Relaxed crystal structures

Ti3Ni7 (C2/m), relaxed in r2SCAN:
{"group": "C2/m", "cell": {"a": 13.137, "b": 3.61, "c": 5.097, "beta": 102.72}, "sites": [["Ti", "2a", 0, 0, 0], ["Ti", "4i", 0.1934, 0, 0.6282], ["Ni", "2c", 0, 0, 0.5], ["Ni", "4i", 0.1989, 0, 0.1165], ["Ni", "4i", 0.4011, 0, 0.6919], ["Ni", "4i", 0.4026, 0, 0.1968]]}

Ti8Ni8H (P4/mmm), no spin, relaxed in r2SCAN:
{"group": "P4/mmm", "cell": {"a": 5.905, "c": 6.189}, "sites": [["H", "1a", 0, 0, 0], ["Ni", "2g", 0, 0, 0.2895], ["Ni", "2h", 0.5, 0.5, 0.2144], ["Ni", "4i", 0, 0.5, 0.2699], ["Ti", "4j", 0.2471, 0.2471, 0], ["Ti", "4k", 0.2575, 0.2575, 0.5]]}

TiNi (P4/mmm), no spin, relaxed in r2SCAN:
{"group": "P4/mmm", "cell": {"a": 5.859, "c": 6.228}, "sites": [["Ni", "2g", 0, 0, 0.2865], ["Ni", "2h", 0.5, 0.5, 0.2129], ["Ni", "4i", 0, 0.5, 0.2682], ["Ti", "4j", 0.2429, 0.2429, 0], ["Ti", "4k", 0.257, 0.257, 0.5]]}

Ti3Ni7 (C2/m), relaxed in OFR2:
{"group": "C2/m", "cell": {"a": 13.095, "b": 3.598, "c": 5.079, "beta": 102.6}, "sites": [["Ti", "2a", 0, 0, 0], ["Ti", "4i", 0.1934, 0, 0.6275], ["Ni", "2c", 0, 0, 0.5], ["Ni", "4i", 0.199, 0, 0.1161], ["Ni", "4i", 0.4011, 0, 0.6921], ["Ni", "4i", 0.4026, 0, 0.1971]]}
